Relaxed point defects in Mn6Si2B (P-62m)

Each is one defect in a periodic cell, named by the atoms that it adds and removes. Nearby atoms may have rearranged, and its site needn't be the most stable one. Unless it was free, the lattice is the bulk crystal's, which may come from another functional.

One interstitial H atom (B2HMn12Si4, net moment 35.6 μB), relaxed in r2SCAN with the lattice free:
19
Lattice="0 -0.0001 6.1837 -3.1827 5.5283 0.0001 -6.3781 -0.0074 0" pbc="T T T"
Mn -3.95 4.135 0.011
Si -6.361 3.662 0.088
Mn -5.101 2.117 1.543
Mn -1.936 3.262 1.543
Mn -5.695 5.523 1.543
B -3.19 5.482 1.543
Si -6.361 3.662 2.998
Mn -0.766 1.27 3.092
Si -3.187 1.785 3.099
Mn -3.95 4.135 3.074
Mn -8.023 5.47 3.089
H -6.973 2.111 4.635
Mn -5.097 2.166 4.635
Mn -1.915 3.299 4.635
Mn -5.734 5.422 4.635
B -3.17 5.392 4.635
Mn -0.766 1.27 6.177
Si -3.187 1.785 6.17
Mn -8.023 5.47 6.181
